Relaxed structures: P-3m1 HfSe2(0001) on Fm-3m ZrO2(111)

1 cell of HfSe2(0001) on 1 of ZrO2(111), with [1-210] along [10-1]; the film is strained by −4.3% and −4.3% in the plane and +2.9% along its normal. The learned potential PET-MAD placed the film on the substrate, for up to three pairs of terminations. DFT then relaxed up to 6 Å on each side of the interface, with the rest of the substrate held and the rest of the film rigid, and the same atoms of each slab alone.

The interface (4 Hf, 14 O, 8 Se and 7 Zr atoms), relaxed in r2SCAN+rVV10:
33
Lattice="3.5926 0 0 -1.7963 3.1113 0 0 0 57.6" pbc="T T F"
O 0.003 2.074 6.759
Zr 1.795 3.103 7.553
O 1.798 1.035 8.293
O 1.797 3.109 9.701
Zr 1.792 1.035 10.447
O 0.001 2.072 11.175
O 1.796 1.037 12.645
Zr 0 2.074 13.379
O 0 0 14.112
O 0 2.074 15.579
Zr 0 0 16.312
O 1.796 1.037 17.045
O 0 0 18.512
Zr 1.796 1.037 19.245
O 0 2.074 19.979
O 1.796 1.037 21.454
Zr 0 2.074 22.188
O 3.592 0 22.927
O 0 2.074 24.336
Zr 3.591 0.001 25.072
O 1.796 1.036 25.84
Se 1.79 3.108 28.452
Hf -0.007 2.071 30.076
Se 1.789 1.034 31.699
Se 1.787 3.104 34.769
Hf -0.009 2.066 36.392
Se 1.786 1.029 38.016
Se 1.787 3.104 41.137
Hf -0.009 2.066 42.76
Se 1.786 1.029 44.384
Se 1.784 3.104 47.553
Hf -0.005 2.06 49.173
Se 1.786 1.03 50.794

The strained slab of P-3m1 HfSe2(0001) alone (4 Hf and 8 Se atoms), relaxed in r2SCAN+rVV10:
12
Lattice="3.5926 0 0 -1.7963 3.1113 0 0 0 35.84" pbc="T T F"
Se 1.785 3.1 6.724
Hf -0.012 2.061 8.35
Se 1.784 1.026 9.975
Se 1.785 3.1 13.114
Hf -0.011 2.063 14.736
Se 1.784 1.026 16.36
Se 1.785 3.1 19.482
Hf -0.011 2.063 21.105
Se 1.784 1.026 22.728
Se 1.783 3.101 25.897
Hf -0.006 2.057 27.517
Se 1.784 1.026 29.139
